Relaxed crystal structures

Cu4O (P63/mmc), relaxed in r2SCAN:
{"group": "P6_3/mmc", "cell": {"a": 2.661, "c": 17.499}, "sites": [["Cu", "4f", "1/3", "2/3", 0.057], ["Cu", "4f", "1/3", "2/3", 0.6713], ["O", "2c", "1/3", "2/3", 0.25]]}

Cu4O (Pmma), relaxed in r2SCAN:
{"group": "Pmma", "cell": {"a": 5.431, "b": 6.007, "c": 3.579}, "sites": [["Cu", "2a", 0, 0, 0], ["Cu", "2b", 0, 0.5, 0], ["Cu", "4k", 0.25, 0.3049, 0.5114], ["O", "2e", 0.25, 0, 0.3452]]}

Cu4O (C2/m), relaxed in r2SCAN:
{"group": "I2/m", "cell": {"a": 4.336, "b": 108.194, "c": 4.154, "beta": 90.62}, "sites": [["Cu", "4i", 0.3318, 0, 0.2502], ["Cu", "8j", 0.8319, 0.0117, 0.2497], ["Cu", "8j", 0.3316, 0.0235, 0.2502], ["Cu", "8j", 0.8311, 0.0351, 0.2497], ["Cu", "8j", 0.3304, 0.0469, 0.2503], ["Cu", "8j", 0.8284, 0.0586, 0.2509], ["Cu", "8j", 0.3243, 0.0705, 0.2467], ["Cu", "8j", 0.8192, 0.0819, 0.2574], ["Cu", "8j", 0.3286, 0.0942, 0.2559], ["Cu", "8j", 0.7421, 0.112, 0.2546], ["Cu", "8j", 0.2502, 0.1323, 0.2516], ["Cu", "8j", 0.7495, 0.1518, 0.25], ["Cu", "8j", 0.25, 0.1715, 0.25], ["Cu", "8j", 0.75, 0.1911, 0.25], ["Cu", "8j", 0.25, 0.2107, 0.25], ["Cu", "8j", 0.75, 0.2304, 0.25], ["Cu", "4e", 0.25, 0.25, 0.25], ["O", "4g", 0, 0.103, 0], ["O", "4g", 0, 0.6224, 0], ["O", "4g", 0, 0.1421, 0], ["O", "4g", 0, 0.6616, 0], ["O", "4g", 0, 0.1814, 0], ["O", "4g", 0, 0.7008, 0], ["O", "4g", 0, 0.2207, 0], ["O", "4g", 0, 0.7401, 0]]}

Cu4O (Pma2), relaxed in r2SCAN:
{"group": "Pma2", "cell": {"a": 5.373, "b": 4.139, "c": 43.459}, "sites": [["Cu", "2c", 0.25, 0.533, 0], ["Cu", "2a", 0, 0, 0.0355], ["Cu", "2c", 0.25, 0.4858, 0.0768], ["Cu", "2a", 0, 0, 0.1141], ["Cu", "2c", 0.25, 0.5009, 0.1523], ["Cu", "2a", 0, 0, 0.1902], ["Cu", "2c", 0.25, 0.4999, 0.2283], ["Cu", "2a", 0, 0, 0.2663], ["Cu", "2c", 0.25, 0.4999, 0.3044], ["Cu", "2a", 0, 0, 0.3424], ["Cu", "2c", 0.25, 0.5002, 0.3804], ["Cu", "2a", 0, 0, 0.4185], ["Cu", "2c", 0.25, 0.4992, 0.4565], ["Cu", "2a", 0, 0, 0.4946], ["Cu", "2c", 0.25, 0.507, 0.5323], ["Cu", "2a", 0, 0, 0.5708], ["Cu", "2c", 0.25, 0.4964, 0.6128], ["Cu", "2a", 0, 0, 0.6288], ["Cu", "2b", 0, 0.5, 0.6616], ["Cu", "2c", 0.25, 0.002, 0.6763], ["Cu", "2c", 0.25, 0.5014, 0.7108], ["Cu", "2a", 0, 0, 0.7243], ["Cu", "2b", 0, 0.5, 0.7595], ["Cu", "2c", 0.25, -0.0002, 0.7724], ["Cu", "2c", 0.25, 0.5, 0.808], ["Cu", "2a", 0, 0, 0.8207], ["Cu", "2b", 0, 0.5, 0.8564], ["Cu", "2c", 0.25, -0.0008, 0.8691], ["Cu", "2c", 0.25, 0.4986, 0.9045], ["Cu", "2a", 0, 0, 0.9175], ["Cu", "2b", 0, 0.5, 0.9529], ["Cu", "2c", 0.25, 0.0046, 0.9666], ["O", "2c", 0.25, 0.299, 0.0385], ["O", "2c", 0.25, 0.7, 0.1142], ["O", "2c", 0.25, 0.2995, 0.1903], ["O", "2c", 0.25, 0.7005, 0.2663], ["O", "2c", 0.25, 0.2995, 0.3424], ["O", "2c", 0.25, 0.7005, 0.4185], ["O", "2c", 0.25, 0.2998, 0.4945], ["O", "2c", 0.25, 0.6967, 0.5704]]}

Cu4O (C2/m), relaxed in r2SCAN:
{"group": "I2/m", "cell": {"a": 4.321, "b": 109.496, "c": 4.16, "beta": 89.45}, "sites": [["Cu", "4i", 0.3304, 0, 0.25], ["Cu", "8j", 0.8303, 0.0116, 0.2502], ["Cu", "8j", 0.3299, 0.0232, 0.2503], ["Cu", "8j", 0.8293, 0.0348, 0.2493], ["Cu", "8j", 0.3278, 0.0465, 0.2517], ["Cu", "8j", 0.8261, 0.058, 0.2477], ["Cu", "8j", 0.3257, 0.0699, 0.2498], ["Cu", "8j", 0.8243, 0.0812, 0.2504], ["Cu", "8j", 0.2989, 0.0932, 0.275], ["Cu", "8j", 0.7511, 0.1139, 0.2545], ["Cu", "8j", 0.2484, 0.1335, 0.2494], ["Cu", "8j", 0.7501, 0.1528, 0.2503], ["Cu", "8j", 0.25, 0.1723, 0.25], ["Cu", "8j", 0.75, 0.1917, 0.25], ["Cu", "8j", 0.25, 0.2111, 0.25], ["Cu", "8j", 0.75, 0.2306, 0.25], ["Cu", "4e", 0.25, 0.25, 0.25], ["O", "4h", 0.5, 0.105, 0], ["O", "4h", 0, 0.1236, 0.5], ["O", "4h", 0.5, 0.1432, 0], ["O", "4h", 0, 0.1625, 0.5], ["O", "4h", 0.5, 0.1821, 0], ["O", "4h", 0, 0.2013, 0.5], ["O", "4h", 0.5, 0.2209, 0], ["O", "4h", 0, 0.2402, 0.5]]}

Cu4O (Cmme), relaxed in r2SCAN:
{"group": "Cmme", "cell": {"a": 6.354, "b": 5.497, "c": 55.684}, "sites": [["Cu", "4c", 0, 0, 0], ["Cu", "8n", 0.25, 0.25, 0.0388], ["Cu", "8m", 0, 0, 0.0776], ["Cu", "8n", 0.25, 0.25, 0.1165], ["Cu", "8m", 0, 0, 0.1553], ["Cu", "8n", 0.2497, 0.25, 0.1941], ["Cu", "8m", 0, 0.0005, 0.2328], ["Cu", "8n", 0.2459, 0.25, 0.2724], ["Cu", "8m", 0, 0.0207, 0.31], ["Cu", "8n", 0.2483, 0.25, 0.3348], ["Cu", "8m", 0, -0.0023, 0.3579], ["Cu", "8n", 0.2503, 0.25, 0.3818], ["Cu", "8m", 0, 0.002, 0.4053], ["Cu", "8n", 0.2519, 0.25, 0.4291], ["Cu", "8m", 0, 0.0014, 0.4527], ["Cu", "8n", 0.2508, 0.25, 0.4763], ["Cu", "4d", 0, 0, 0.5], ["O", "4g", 0, 0.25, 0.0218], ["O", "4g", 0, 0.75, 0.0558], ["O", "4g", 0, 0.25, 0.0995], ["O", "4g", 0, 0.75, 0.1334], ["O", "4g", 0, 0.25, 0.1771], ["O", "4g", 0, 0.75, 0.2111], ["O", "4g", 0, 0.25, 0.2547], ["O", "4g", 0, 0.75, 0.2878]]}

Cu4O (C2/c), relaxed in r2SCAN:
{"group": "C2/c", "cell": {"a": 98.185, "b": 3.551, "c": 5.096, "beta": 89.8}, "sites": [["Cu", "4e", 0, -0.0001, 0.25], ["Cu", "8f", 0.0129, 0.5, -0.0009], ["Cu", "8f", 0.0258, 0.0001, 0.2481], ["Cu", "8f", 0.0387, 0.4999, -0.0028], ["Cu", "8f", 0.0517, 0, 0.2463], ["Cu", "8f", 0.0645, 0.5002, -0.0046], ["Cu", "8f", 0.0775, 0, 0.2445], ["Cu", "8f", 0.0903, 0.4997, -0.0064], ["Cu", "8f", 0.1033, 0.0001, 0.2427], ["Cu", "8f", 0.116, 0.5008, -0.0082], ["Cu", "8f", 0.1292, 0.0001, 0.2408], ["Cu", "8f", 0.1416, 0.497, -0.0093], ["Cu", "8f", 0.1549, 0.0168, 0.2404], ["Cu", "8f", 0.1807, 0.253, 0.6806], ["Cu", "8f", 0.2038, 0.2494, 0.1144], ["Cu", "8f", 0.2269, 0.2501, 0.5559], ["Cu", "4c", 0.25, 0.25, 0], ["O", "8f", 0.1701, 0.9002, 0.4803], ["O", "8f", 0.1924, 0.4366, 0.3967], ["O", "8f", 0.2153, 0.945, 0.3348], ["O", "8f", 0.2384, 0.4476, 0.2779]]}

Cu4O (C2/c), relaxed in r2SCAN:
{"group": "C2/c", "cell": {"a": 50.105, "b": 3.494, "c": 5.106, "beta": 86.97}, "sites": [["Cu", "4e", 0, 0, 0.25], ["Cu", "8f", 0.0255, 0.4993, -0.0132], ["Cu", "8f", 0.0512, 0, 0.2236], ["Cu", "8f", 0.0764, 0.501, -0.0395], ["Cu", "8f", 0.1026, 0.0002, 0.1969], ["Cu", "8f", 0.1271, 0.4968, -0.0651], ["Cu", "8f", 0.1535, 0.0139, 0.172], ["Cu", "8f", 0.2042, 0.2533, 0.5869], ["Cu", "4c", 0.25, 0.25, 0], ["O", "8f", 0.1833, 0.8962, 0.3975], ["O", "8f", 0.2272, 0.4359, 0.2927]]}

Cu4O (Pmmm), relaxed in r2SCAN:
{"group": "Pmmm", "cell": {"a": 2.892, "b": 2.867, "c": 107.841}, "sites": [["Cu", "1a", 0, 0, 0], ["Cu", "2t", 0.5, 0.5, 0.024], ["Cu", "2q", 0, 0, 0.0478], ["Cu", "2t", 0.5, 0.5, 0.0719], ["Cu", "2q", 0, 0, 0.0957], ["Cu", "2t", 0.5, 0.5, 0.1198], ["Cu", "2q", 0, 0, 0.1436], ["Cu", "2t", 0.5, 0.5, 0.1676], ["Cu", "2q", 0, 0, 0.1917], ["Cu", "2t", 0.5, 0.5, 0.2051], ["Cu", "2q", 0, 0, 0.2176], ["Cu", "2t", 0.5, 0.5, 0.2306], ["Cu", "2q", 0, 0, 0.2433], ["Cu", "2t", 0.5, 0.5, 0.2562], ["Cu", "2q", 0, 0, 0.269], ["Cu", "2t", 0.5, 0.5, 0.2819], ["Cu", "2q", 0, 0, 0.2947], ["Cu", "2t", 0.5, 0.5, 0.3075], ["Cu", "2q", 0, 0, 0.3204], ["Cu", "2t", 0.5, 0.5, 0.3332], ["Cu", "2q", 0, 0, 0.346], ["Cu", "2t", 0.5, 0.5, 0.3589], ["Cu", "2q", 0, 0, 0.3717], ["Cu", "2t", 0.5, 0.5, 0.3845], ["Cu", "2q", 0, 0, 0.3974], ["Cu", "2t", 0.5, 0.5, 0.4102], ["Cu", "2q", 0, 0, 0.423], ["Cu", "2t", 0.5, 0.5, 0.4359], ["Cu", "2q", 0, 0, 0.4487], ["Cu", "2t", 0.5, 0.5, 0.4615], ["Cu", "2q", 0, 0, 0.4744], ["Cu", "2t", 0.5, 0.5, 0.4872], ["Cu", "1c", 0, 0, 0.5], ["O", "2s", 0.5, 0, 0.012], ["O", "2s", 0.5, 0, 0.036], ["O", "2s", 0.5, 0, 0.0599], ["O", "2s", 0.5, 0, 0.0839], ["O", "2s", 0.5, 0, 0.1078], ["O", "2s", 0.5, 0, 0.1318], ["O", "2s", 0.5, 0, 0.1557], ["O", "2s", 0.5, 0, 0.1792]]}

Cu4O (P2/m), relaxed in r2SCAN:
{"group": "P2/m", "cell": {"a": 2.914, "b": 2.851, "c": 53.801, "beta": 91.42}, "sites": [["Cu", "1a", 0, 0, 0], ["Cu", "1c", 0, 0, 0.5], ["Cu", "2m", 0.0233, 0, 0.0513], ["Cu", "2m", 0.0466, 0, 0.1026], ["Cu", "2m", 0.07, 0, 0.1539], ["Cu", "2m", 0.0933, 0, 0.2053], ["Cu", "2m", 0.0974, 0, 0.4046], ["Cu", "2m", 0.1168, 0, 0.2569], ["Cu", "2m", 0.14, 0, 0.3088], ["Cu", "2n", 0.3718, 0.5, 0.7181], ["Cu", "2n", 0.3762, 0.5, 0.6431], ["Cu", "2n", 0.395, 0.5, 0.7692], ["Cu", "2n", 0.4184, 0.5, 0.8205], ["Cu", "2n", 0.4417, 0.5, 0.8717], ["Cu", "2n", 0.4516, 0.5, 0.5477], ["Cu", "2n", 0.465, 0.5, 0.923], ["Cu", "2n", 0.4883, 0.5, 0.9743], ["O", "2m", 0.3479, 0, 0.6664], ["O", "2m", 0.3929, 0, 0.5716], ["O", "2m", 0.4125, 0, 0.6191], ["O", "2m", 0.4901, 0, 0.4763]]}

Cu4O (C2/m), relaxed in r2SCAN:
{"group": "C2/m", "cell": {"a": 5.863, "b": 77.597, "c": 4.106, "beta": 133.8}, "sites": [["Cu", "4e", 0.25, 0.25, 0], ["Cu", "4i", 0.1778, 0, 0.9279], ["Cu", "8j", 0.1782, 0.0335, 0.9283], ["Cu", "8j", 0.1779, 0.4832, 0.4278], ["Cu", "8j", 0.1793, 0.067, 0.9289], ["Cu", "8j", 0.1786, 0.4497, 0.4288], ["Cu", "8j", 0.1808, 0.4161, 0.432], ["Cu", "8j", 0.1838, 0.1005, 0.9321], ["Cu", "8j", 0.1884, 0.3823, 0.4395], ["Cu", "8j", 0.1964, 0.134, 0.9448], ["Cu", "8j", 0.2135, 0.3481, 0.4754], ["Cu", "8j", 0.2453, 0.1846, 0.9939], ["Cu", "8j", 0.2494, 0.2828, 0.4998], ["O", "4g", 0, 0.1678, 0], ["O", "4g", 0, 0.2009, 0], ["O", "4g", 0, 0.2335, 0], ["O", "4g", 0, 0.2664, 0], ["O", "4g", 0, 0.2989, 0], ["O", "4g", 0, 0.331, 0]]}
